Relaxed structures from a DFT study of Ru on C's site in C (Fd-3m)

They can include metastable forms and reference structures, such as a clean host or a free molecule. Learned potentials proposed many of the starting structures, and made any amorphous part.

A periodic cell (C255Ru, charge +1, net moment 1 μB), relaxed in HSE06:
256
Lattice="-7.0907 7.0907 7.0907 7.0907 -7.0907 7.0907 7.0907 7.0907 -7.0907" pbc="T T T"
C 6.201 6.204 -6.201
C 7.084 5.322 -5.318
C 5.316 7.091 -5.315
C 6.201 4.433 -4.431
C 9.709 4.467 -4.438
C 4.432 6.206 -4.43
C 10.583 3.59 -3.557
C 3.55 3.547 -3.544
C 7.085 3.547 -3.546
C 5.317 5.319 -3.545
C 8.843 5.336 -3.547
C 3.549 7.096 -3.544
C 2.669 2.662 -2.656
C 9.727 2.659 -2.659
C 4.434 4.433 -2.658
C 7.969 4.435 -2.661
C 2.669 6.215 -2.658
C 6.203 6.206 -2.66
C 4.433 7.979 -2.66
C 3.55 1.773 -1.771
C 7.085 1.772 -1.771
C 5.318 3.543 -1.775
C 8.854 3.547 -1.771
C 1.792 3.554 -1.764
C 3.55 5.322 -1.772
C 7.088 5.317 -1.776
C 1.775 7.095 -1.773
C 5.318 7.091 -1.775
C 3.544 8.864 -1.775
C 10.583 1.761 -1.727
C 2.666 0.889 -0.883
C 6.201 0.886 -0.885
C 9.709 0.88 -0.851
C 0.925 2.666 -0.851
C 4.434 2.659 -0.885
C 7.969 2.657 -0.883
C 11.521 2.655 -0.874
C 2.669 4.437 -0.88
C 6.204 4.425 -0.893
C 9.75 4.43 -0.888
C 0.89 6.213 -0.882
C 4.434 6.204 -0.889
C 2.656 7.98 -0.89
C 0.001 0 0.004
C 3.546 0.004 -0.001
C 7.084 0 0.004
C 10.626 -0.006 0.015
C 1.792 1.775 0.018
C 5.317 1.773 0.002
C 8.843 1.771 0.018
C 3.55 3.546 0.004
C 7.088 3.542 -0.001
C 10.634 3.545 0.004
C 0.009 3.552 0.015
C 1.775 5.321 0.004
C 5.319 5.305 -0.013
C -0.002 7.094 0.002
C 3.543 7.091 -0.003
C 1.752 8.866 -0.017
C 3.535 10.642 -0.014
C 2.653 -0.878 0.882
C 6.201 -0.883 0.887
C 9.744 -0.891 0.895
C 0.888 0.89 0.891
C 4.432 0.888 0.888
C 7.966 0.886 0.897
C 11.519 0.884 0.892
C -0.884 2.661 0.892
C 2.669 2.66 0.897
C 6.203 2.657 0.888
C 9.746 2.656 0.891
C 0.89 4.436 0.895
C 4.434 4.429 0.887
C 7.981 4.423 0.882
C -0.887 6.211 0.894
C 2.659 6.207 0.889
C 6.212 6.175 0.858
C 0.878 7.979 0.884
C 4.43 7.981 0.875
C 2.619 9.756 0.851
C 0.875 11.528 0.881
C 5.325 7.055 1.738
C 3.492 8.875 1.728
C 3.535 -1.758 1.767
C 7.091 -1.769 1.773
C 10.637 -1.774 1.777
C 1.769 0.004 1.774
C 5.316 0.002 1.774
C 8.86 0.001 1.777
C 0 1.773 1.776
C 3.549 1.774 1.778
C 7.085 1.772 1.778
C 10.635 1.772 1.776
C -1.772 3.545 1.775
C 1.775 3.545 1.777
C 5.318 3.543 1.774
C 8.865 3.541 1.774
C -0.002 5.319 1.777
C 3.543 5.314 1.773
C 7.099 5.304 1.767
C -1.773 7.093 1.776
C 1.763 7.089 1.772
C -0.006 8.864 1.772
C -1.774 10.633 1.776
C 1.752 10.645 1.764
C 4.256 9.906 2.503
C 9.756 -2.656 2.662
C 6.205 -2.647 2.664
C 0.875 -0.876 2.659
C 4.428 -0.881 2.657
C 7.979 -0.882 2.663
C -0.889 0.889 2.66
C 2.658 0.888 2.66
C 6.202 0.887 2.662
C 9.749 0.887 2.661
C -2.658 2.657 2.66
C 0.886 2.658 2.661
C 4.433 2.658 2.662
C 7.976 2.657 2.66
C -0.888 4.431 2.661
C 2.656 4.427 2.663
C 6.206 4.426 2.657
C -2.657 6.203 2.659
C 0.878 6.201 2.662
C 4.43 6.192 2.664
C -0.889 7.978 2.66
C 2.636 7.977 2.659
C -2.657 9.749 2.66
C 0.875 9.753 2.656
C 5.317 -1.765 3.546
C 8.882 -1.755 3.548
C -0.005 0.005 3.545
C 3.544 0.003 3.545
C 7.091 0.003 3.547
C -1.773 1.773 3.546
C 1.772 1.773 3.546
C 5.317 1.773 3.546
C 8.863 1.773 3.546
C -3.541 3.541 3.545
C -0.005 3.54 3.547
C 3.544 3.543 3.547
C 7.091 3.543 3.545
C -1.773 5.317 3.546
C 1.752 5.3 3.548
C 5.317 5.311 3.546
C -3.541 7.089 3.545
C -0.006 7.089 3.547
C -1.773 8.863 3.546
C 1.757 8.863 3.546
C 7.143 -3.501 3.558
C 3.492 7.046 3.558
C 4.43 -2.647 4.428
C 8.016 -2.624 4.439
C 2.656 -0.882 4.429
C 6.206 -0.881 4.434
C 0.885 0.887 4.43
C 4.433 0.887 4.43
C 7.976 0.888 4.431
C -0.889 2.657 4.431
C 2.658 2.657 4.431
C 6.202 2.658 4.43
C 9.749 2.658 4.43
C -2.659 4.431 4.431
C 0.875 4.421 4.433
C 4.428 4.426 4.434
C 7.979 4.427 4.429
C -4.425 6.201 4.43
C -0.89 6.203 4.432
C 2.619 6.169 4.439
C 6.205 6.192 4.428
C -2.657 7.978 4.431
C 0.875 7.974 4.435
C -0.889 9.749 4.431
C 6.378 -4.276 4.588
C 4.256 7.821 4.588
C 3.543 -1.769 5.318
C 7.099 -1.758 5.325
C 1.775 0.001 5.314
C 5.318 0.002 5.318
C 0 1.772 5.316
C 3.549 1.772 5.314
C 7.085 1.774 5.314
C -1.774 3.545 5.316
C 1.769 3.541 5.318
C 5.316 3.543 5.318
C 8.86 3.545 5.314
C -3.544 5.319 5.315
C -0.006 5.314 5.319
C 3.535 5.304 5.325
C 7.091 5.314 5.318
C -5.31 7.089 5.32
C -1.774 7.093 5.316
C 1.752 7.082 5.327
C 7.143 -5.306 5.363
C 5.325 -3.51 5.354
C 5.309 7.055 5.354
C 6.205 -6.2 6.217
C 6.212 -2.63 6.234
C 0.89 -0.891 6.196
C 4.434 -0.883 6.205
C -0.884 0.884 6.199
C 2.669 0.886 6.195
C 6.203 0.888 6.204
C -2.663 2.661 6.199
C 0.888 2.656 6.201
C 4.432 2.657 6.204
C 7.966 2.66 6.195
C -4.437 4.436 6.196
C -0.89 4.432 6.202
C 2.653 4.423 6.209
C 6.201 4.429 6.205
C -2.66 6.211 6.198
C 0.875 6.199 6.211
C 4.423 6.175 6.234
C 5.317 -5.318 7.099
C 1.775 -1.776 7.088
C 5.319 -1.76 7.104
C 0.009 -0.006 7.077
C 3.55 0 7.087
C -1.773 1.773 7.084
C 1.792 1.771 7.073
C 5.317 1.773 7.09
C 0.001 3.545 7.087
C 3.546 3.542 7.092
C 7.084 3.546 7.087
C -5.322 5.321 7.088
C -1.775 5.331 7.078
C 1.768 5.315 7.094
C 5.315 5.305 7.104
C 0.925 0.88 7.942
C -2.668 4.461 7.948
C 4.434 -2.659 7.98
C 2.669 -0.892 7.972
C 4.434 0.886 7.976
C -0.886 2.655 7.965
C 2.666 2.657 7.974
C 6.201 2.659 7.976
C 0.885 4.429 7.98
C 4.431 4.425 7.984
C 0.052 1.761 8.819
C -1.781 3.581 8.828
C 3.55 -1.777 8.864
C 1.792 -0.009 8.855
C 3.55 1.772 8.862
C 1.781 3.547 8.862
C -0.713 0.73 9.594
C 2.669 -2.669 9.749
C 0.925 -0.922 9.744
C 2.669 0.883 9.747
C 0.908 2.659 9.75
C 1.791 -1.79 10.634
C 0.052 -0.045 10.625
Ru -1.774 1.773 10.636
C 1.787 1.773 10.636
C 0.908 0.886 11.523
C 0.885 -0.884 13.293

A periodic cell (C255Ru), relaxed in HSE06:
256
Lattice="-7.0907 7.0907 7.0907 7.0907 -7.0907 7.0907 7.0907 7.0907 -7.0907" pbc="T T T"
C 6.201 6.203 -6.2
C 7.085 5.321 -5.317
C 5.316 7.09 -5.315
C 6.202 4.432 -4.431
C 4.432 6.205 -4.43
C 3.547 3.546 -3.544
C 7.087 3.546 -3.546
C 5.317 5.318 -3.545
C 3.549 7.095 -3.544
C 2.664 2.661 -2.656
C 4.433 4.432 -2.659
C 7.972 4.434 -2.662
C 2.668 6.214 -2.659
C 6.203 6.205 -2.661
C 4.433 7.979 -2.66
C 3.547 1.774 -1.772
C 7.087 1.772 -1.772
C 5.319 3.541 -1.777
C 8.859 3.545 -1.773
C 1.788 3.554 -1.764
C 3.55 5.321 -1.773
C 7.09 5.315 -1.777
C 1.775 7.096 -1.773
C 5.319 7.091 -1.775
C 3.545 8.865 -1.775
C 10.591 1.755 -1.728
C 2.663 0.889 -0.884
C 6.202 0.887 -0.886
C 9.714 0.882 -0.851
C 0.921 2.663 -0.851
C 4.433 2.659 -0.886
C 7.972 2.656 -0.884
C 2.667 4.437 -0.881
C 6.204 4.422 -0.896
C 0.891 6.213 -0.881
C 4.434 6.203 -0.89
C 2.657 7.98 -0.89
C -0.001 0.001 0.004
C 3.545 0.005 -0.003
C 7.085 0 0.003
C 10.627 -0.008 0.016
C 1.79 1.776 0.018
C 5.317 1.773 0
C 8.845 1.769 0.018
C 3.55 3.545 0.003
C 7.09 3.541 -0.003
C 0.008 3.554 0.016
C 1.776 5.322 0.004
C 5.321 5.3 -0.017
C -0.001 7.096 0.003
C 3.546 7.092 -0.003
C 1.754 8.867 -0.017
C 2.654 -0.877 0.882
C 6.201 -0.882 0.885
C 9.744 -0.891 0.896
C 0.888 0.889 0.891
C 4.432 0.888 0.887
C 7.967 0.886 0.897
C 11.52 0.884 0.892
C -0.885 2.661 0.892
C 2.668 2.659 0.897
C 6.203 2.657 0.887
C 9.747 2.656 0.891
C 0.891 4.437 0.896
C 4.434 4.428 0.885
C 7.981 4.423 0.882
C -0.887 6.214 0.897
C 2.661 6.207 0.889
C 6.208 6.169 0.852
C 0.882 7.98 0.885
C 4.433 7.979 0.875
C 2.623 9.754 0.852
C 0.877 11.527 0.882
C 5.335 7.047 1.729
C 3.501 8.881 1.729
C 3.536 -1.757 1.765
C 7.089 -1.769 1.774
C 10.636 -1.776 1.778
C 1.769 0.005 1.773
C 5.316 0.003 1.773
C 8.86 0 1.778
C 0 1.774 1.776
C 3.549 1.774 1.778
C 7.086 1.772 1.778
C 10.635 1.772 1.776
C -1.772 3.546 1.776
C 1.775 3.545 1.778
C 5.319 3.543 1.773
C 8.866 3.541 1.773
C -0.001 5.321 1.778
C 3.546 5.314 1.774
C 7.098 5.302 1.765
C -1.772 7.095 1.778
C 1.768 7.092 1.774
C -0.003 8.865 1.773
C -1.774 10.632 1.778
C 1.756 10.644 1.765
C 9.753 -2.657 2.662
C 2.623 -2.624 2.655
C 6.202 -2.648 2.661
C 0.876 -0.876 2.659
C 4.429 -0.881 2.657
C 7.978 -0.882 2.662
C -0.889 0.888 2.661
C 2.659 0.888 2.66
C 6.202 0.888 2.661
C 9.749 0.887 2.661
C -2.658 2.657 2.661
C 0.886 2.659 2.661
C 4.433 2.658 2.661
C 7.976 2.657 2.66
C -0.887 4.432 2.661
C 2.657 4.428 2.662
C 6.206 4.426 2.657
C -2.658 6.205 2.66
C 0.882 6.203 2.662
C 4.433 6.193 2.661
C -0.888 7.979 2.661
C 2.647 7.979 2.661
C -2.658 9.748 2.661
C 0.88 9.752 2.657
C 3.501 -3.501 3.528
C 1.754 -1.755 3.542
C 5.317 -1.766 3.546
C 8.881 -1.755 3.549
C -0.005 0.005 3.545
C 3.545 0.003 3.545
C 7.09 0.003 3.547
C -1.773 1.773 3.546
C 1.772 1.773 3.546
C 5.317 1.773 3.546
C 8.863 1.773 3.546
C -3.541 3.541 3.545
C -0.005 3.541 3.547
C 3.545 3.543 3.547
C 7.09 3.543 3.545
C -1.773 5.318 3.546
C 1.754 5.3 3.549
C 5.317 5.311 3.546
C -3.543 7.09 3.545
C -0.003 7.09 3.547
C -1.773 8.863 3.546
C 1.765 8.863 3.546
C 7.134 -3.501 3.563
C 3.501 7.047 3.563
C 4.433 -2.648 4.43
C 8.012 -2.624 4.436
C 2.657 -0.882 4.429
C 6.206 -0.881 4.434
C 0.886 0.887 4.43
C 4.433 0.888 4.43
C 7.976 0.888 4.431
C -0.889 2.657 4.431
C 2.659 2.657 4.431
C 6.202 2.658 4.43
C 9.749 2.659 4.43
C -2.659 4.432 4.43
C 0.876 4.422 4.432
C 4.429 4.426 4.434
C 7.978 4.428 4.429
C -4.428 6.203 4.429
C -0.889 6.205 4.431
C 2.623 6.169 4.436
C 6.202 6.193 4.43
C -2.658 7.979 4.43
C 0.88 7.975 4.434
C -0.888 9.748 4.43
C 2.647 9.748 4.43
C 6.36 -4.275 4.588
C 4.275 7.821 4.588
C 3.546 -1.769 5.318
C 7.098 -1.757 5.327
C 1.775 0 5.314
C 5.319 0.003 5.319
C 0 1.772 5.316
C 3.549 1.772 5.314
C 7.086 1.774 5.314
C -1.774 3.546 5.316
C 1.769 3.541 5.318
C 5.316 3.543 5.319
C 8.86 3.545 5.314
C -3.546 5.321 5.314
C -0.005 5.315 5.318
C 3.536 5.302 5.327
C 7.089 5.314 5.318
C -5.315 7.092 5.318
C -1.774 7.095 5.314
C 1.756 7.082 5.327
C 7.134 -5.301 5.363
C 5.335 -3.501 5.362
C 5.3 7.047 5.363
C 6.202 -6.202 6.216
C 4.433 -4.434 6.216
C 2.661 -2.661 6.202
C 6.208 -2.624 6.24
C 0.891 -0.891 6.196
C 4.434 -0.882 6.207
C -0.885 0.884 6.199
C 2.668 0.886 6.195
C 6.203 0.888 6.205
C -2.662 2.661 6.199
C 0.888 2.656 6.2
C 4.432 2.657 6.205
C 7.967 2.659 6.195
C -4.437 4.437 6.196
C -0.89 4.434 6.2
C 2.654 4.423 6.21
C 6.201 4.428 6.207
C -2.66 6.214 6.195
C 0.877 6.2 6.21
C 4.427 6.169 6.24
C 5.317 -5.318 7.098
C 3.546 -3.546 7.095
C 1.776 -1.777 7.087
C 5.321 -1.755 7.109
C 0.008 -0.008 7.075
C 3.55 0 7.088
C -1.773 1.773 7.084
C 1.79 1.769 7.073
C 5.317 1.773 7.091
C -0.001 3.545 7.087
C 3.545 3.541 7.094
C 7.085 3.545 7.088
C -3.554 3.554 7.075
C -5.323 5.322 7.087
C -1.777 5.336 7.073
C 1.768 5.314 7.095
C 5.314 5.3 7.109
C 0.921 0.882 7.942
C -2.664 4.467 7.942
C 4.434 -2.657 7.982
C 2.667 -0.891 7.973
C 4.433 0.887 7.978
C -0.889 2.657 7.966
C 2.663 2.656 7.976
C 6.202 2.659 7.978
C 0.883 4.429 7.98
C 4.431 4.422 7.987
C 0.044 1.755 8.82
C -1.79 3.59 8.82
C 3.55 -1.776 8.864
C 1.788 -0.008 8.855
C 3.547 1.772 8.863
C 1.776 3.545 8.864
C -0.731 0.73 9.594
C -2.816 2.815 9.594
C 2.668 -2.669 9.75
C 0.921 -0.921 9.746
C 2.664 0.884 9.748
C 0.897 2.657 9.752
C 1.79 -1.79 10.633
C 0.044 -0.044 10.619
Ru -1.773 1.773 10.636
C 1.779 1.773 10.636
C 0.897 0.888 11.521
C 0.883 -0.884 13.293

A periodic cell (C255Ru, charge -1, net moment 1 μB), relaxed in HSE06:
256
Lattice="-7.0907 7.0907 7.0907 7.0907 -7.0907 7.0907 7.0907 7.0907 -7.0907" pbc="T T T"
C 6.2 6.202 -6.2
C 7.083 5.323 -5.317
C 5.316 7.091 -5.315
C 6.201 4.432 -4.43
C 4.431 6.204 -4.43
C 3.547 3.545 -3.544
C 7.087 3.546 -3.546
C 5.317 5.318 -3.545
C 3.549 7.095 -3.544
C 2.663 2.66 -2.656
C 4.432 4.431 -2.659
C 7.971 4.435 -2.661
C 2.667 6.213 -2.659
C 6.202 6.206 -2.659
C 4.432 7.979 -2.66
C 3.547 1.774 -1.772
C 7.089 1.772 -1.773
C 5.319 3.541 -1.776
C 8.86 3.544 -1.773
C 1.786 3.551 -1.763
C 3.549 5.32 -1.773
C 7.089 5.316 -1.776
C 1.775 7.094 -1.774
C 5.318 7.091 -1.774
C 3.544 8.864 -1.775
C 10.604 1.749 -1.732
C 2.663 0.89 -0.884
C 6.203 0.888 -0.887
C 9.72 0.883 -0.855
C 0.921 2.658 -0.851
C 4.433 2.659 -0.886
C 7.973 2.657 -0.884
C 2.667 4.435 -0.882
C 6.203 4.423 -0.894
C 0.89 6.211 -0.882
C 4.433 6.202 -0.89
C 2.655 7.979 -0.892
C -0.001 0.001 0.004
C 3.545 0.007 -0.004
C 7.087 0.001 0.003
C 10.63 -0.009 0.014
C 1.791 1.777 0.019
C 5.318 1.773 0
C 8.848 1.769 0.016
C 3.55 3.545 0.004
C 7.09 3.541 -0.002
C 0.008 3.551 0.014
C 1.776 5.321 0.004
C 5.321 5.302 -0.015
C -0.002 7.094 0.003
C 3.546 7.091 -0.003
C 1.744 8.867 -0.028
C 2.61 9.751 0.838
C 2.653 -0.875 0.881
C 6.202 -0.881 0.883
C 9.746 -0.891 0.895
C 0.888 0.89 0.891
C 4.432 0.889 0.887
C 7.968 0.887 0.895
C 11.521 0.884 0.891
C -0.884 2.66 0.891
C 2.669 2.659 0.897
C 6.203 2.658 0.887
C 9.748 2.656 0.89
C 0.89 4.435 0.895
C 4.434 4.428 0.886
C 7.981 4.424 0.883
C -0.888 6.213 0.895
C 2.661 6.206 0.889
C 6.207 6.173 0.857
C 0.88 7.979 0.883
C 4.432 7.979 0.88
C 0.874 11.528 0.881
C 5.341 7.05 1.741
C 3.486 8.882 1.714
C 3.535 -1.752 1.763
C 7.089 -1.77 1.774
C 10.636 -1.776 1.778
C 1.767 0.007 1.773
C 5.317 0.003 1.772
C 8.861 0 1.777
C -0.001 1.774 1.775
C 3.55 1.774 1.778
C 7.086 1.771 1.777
C 10.636 1.771 1.775
C -1.772 3.545 1.775
C 1.776 3.545 1.778
C 5.319 3.543 1.773
C 8.867 3.54 1.773
C -0.001 5.32 1.777
C 3.547 5.315 1.775
C 7.099 5.304 1.767
C -1.772 7.095 1.777
C 1.769 7.091 1.774
C -0.003 8.864 1.772
C -1.775 10.631 1.778
C 1.751 10.646 1.763
C 6.201 -2.652 2.66
C 9.753 -2.658 2.662
C 2.61 -2.61 2.658
C 0.87 -0.871 2.66
C 4.429 -0.88 2.657
C 7.979 -0.883 2.661
C -0.891 0.89 2.661
C 2.658 0.889 2.66
C 6.202 0.887 2.66
C 9.75 0.887 2.661
C -2.658 2.657 2.66
C 0.886 2.659 2.661
C 4.433 2.658 2.661
C 7.976 2.657 2.659
C -0.887 4.431 2.661
C 2.657 4.428 2.662
C 6.206 4.427 2.658
C -2.658 6.204 2.659
C 0.882 6.202 2.661
C 4.435 6.195 2.663
C -0.888 7.979 2.66
C 2.652 7.979 2.66
C -2.659 9.748 2.661
C 0.879 9.752 2.657
C 3.486 -3.487 3.527
C 5.317 -1.77 3.545
C 8.879 -1.758 3.549
C 1.744 -1.745 3.542
C -0.009 0.008 3.545
C 3.544 0.003 3.545
C 7.09 0.001 3.546
C -1.774 1.773 3.546
C 1.772 1.773 3.546
C 5.317 1.773 3.545
C 8.863 1.772 3.545
C -3.541 3.54 3.544
C -0.004 3.541 3.547
C 3.545 3.543 3.547
C 7.09 3.543 3.544
C -1.773 5.318 3.545
C 1.757 5.302 3.549
C 5.319 5.313 3.548
C -3.543 7.091 3.544
C -0.002 7.091 3.546
C -1.773 8.864 3.545
C 1.769 8.864 3.545
C 7.131 -3.514 3.569
C 3.513 7.05 3.569
C 4.432 -2.652 4.43
C 8.008 -2.63 4.435
C 2.655 -0.881 4.43
C 6.205 -0.884 4.433
C 0.884 0.888 4.431
C 4.432 0.887 4.43
C 7.975 0.887 4.43
C -0.889 2.658 4.431
C 2.659 2.658 4.432
C 6.2 2.657 4.428
C 9.749 2.658 4.429
C -2.659 4.432 4.429
C 0.878 4.423 4.431
C 4.43 4.427 4.434
C 7.979 4.427 4.429
C -4.428 6.202 4.429
C -0.888 6.206 4.43
C 2.629 6.173 4.435
C 6.205 6.195 4.433
C -2.658 7.981 4.428
C 0.883 7.976 4.433
C -0.888 9.748 4.43
C 2.652 9.749 4.43
C 6.351 -4.317 4.579
C 4.316 7.83 4.579
C 3.546 -1.77 5.317
C 7.097 -1.761 5.326
C 1.775 0.001 5.315
C 5.318 0.001 5.318
C -0.001 1.772 5.317
C 3.549 1.771 5.314
C 7.082 1.773 5.31
C -1.774 3.546 5.315
C 1.77 3.541 5.318
C 5.316 3.543 5.318
C 8.858 3.545 5.311
C -3.545 5.323 5.311
C -0.004 5.316 5.317
C 3.539 5.304 5.327
C 7.089 5.314 5.317
C -5.314 7.092 5.317
C -1.774 7.099 5.31
C 1.76 7.083 5.326
C 7.131 -5.305 5.359
C 5.341 -3.514 5.359
C 5.304 7.05 5.359
C 6.205 -6.206 6.214
C 4.435 -4.436 6.214
C 2.661 -2.662 6.203
C 6.207 -2.63 6.236
C 0.89 -0.89 6.198
C 4.433 -0.883 6.207
C -0.886 0.885 6.202
C 2.667 0.887 6.196
C 6.202 0.887 6.203
C -2.662 2.661 6.198
C 0.888 2.657 6.201
C 4.431 2.657 6.205
C 7.961 2.658 6.189
C -4.438 4.437 6.193
C -0.889 4.435 6.199
C 2.655 4.424 6.209
C 6.2 4.427 6.207
C -2.659 6.22 6.189
C 0.879 6.201 6.208
C 4.432 6.169 6.24
C 5.319 -5.32 7.096
C 3.547 -3.548 7.093
C 1.776 -1.777 7.088
C 5.321 -1.758 7.107
C 0.007 -0.007 7.079
C 3.549 0 7.089
C -1.774 1.773 7.088
C 1.788 1.769 7.076
C 5.317 1.772 7.091
C -0.001 3.544 7.088
C 3.545 3.54 7.095
C 7.083 3.545 7.086
C -3.556 3.556 7.07
C -5.323 5.322 7.087
C -1.777 5.346 7.063
C 1.769 5.314 7.095
C 5.313 5.299 7.11
C 0.917 0.883 7.948
C -2.661 4.48 7.929
C 4.434 -2.658 7.981
C 2.667 -0.891 7.974
C 4.432 0.887 7.978
C -0.889 2.659 7.97
C 2.662 2.656 7.976
C 6.201 2.658 7.977
C 0.884 4.429 7.98
C 4.431 4.421 7.988
C 0.04 1.749 8.832
C -1.792 3.604 8.805
C 3.55 -1.776 8.864
C 1.786 -0.009 8.858
C 3.547 1.771 8.864
C 1.775 3.543 8.866
C -2.905 2.905 9.504
C -0.74 0.74 9.635
C 2.663 0.884 9.749
C 2.669 -2.67 9.75
C 0.921 -0.922 9.751
C 0.895 2.655 9.754
Ru -1.86 1.859 10.55
C 1.791 -1.792 10.632
C 0.041 -0.041 10.623
C 1.778 1.771 10.638
C 0.895 0.885 11.524
C 0.884 -0.884 13.293
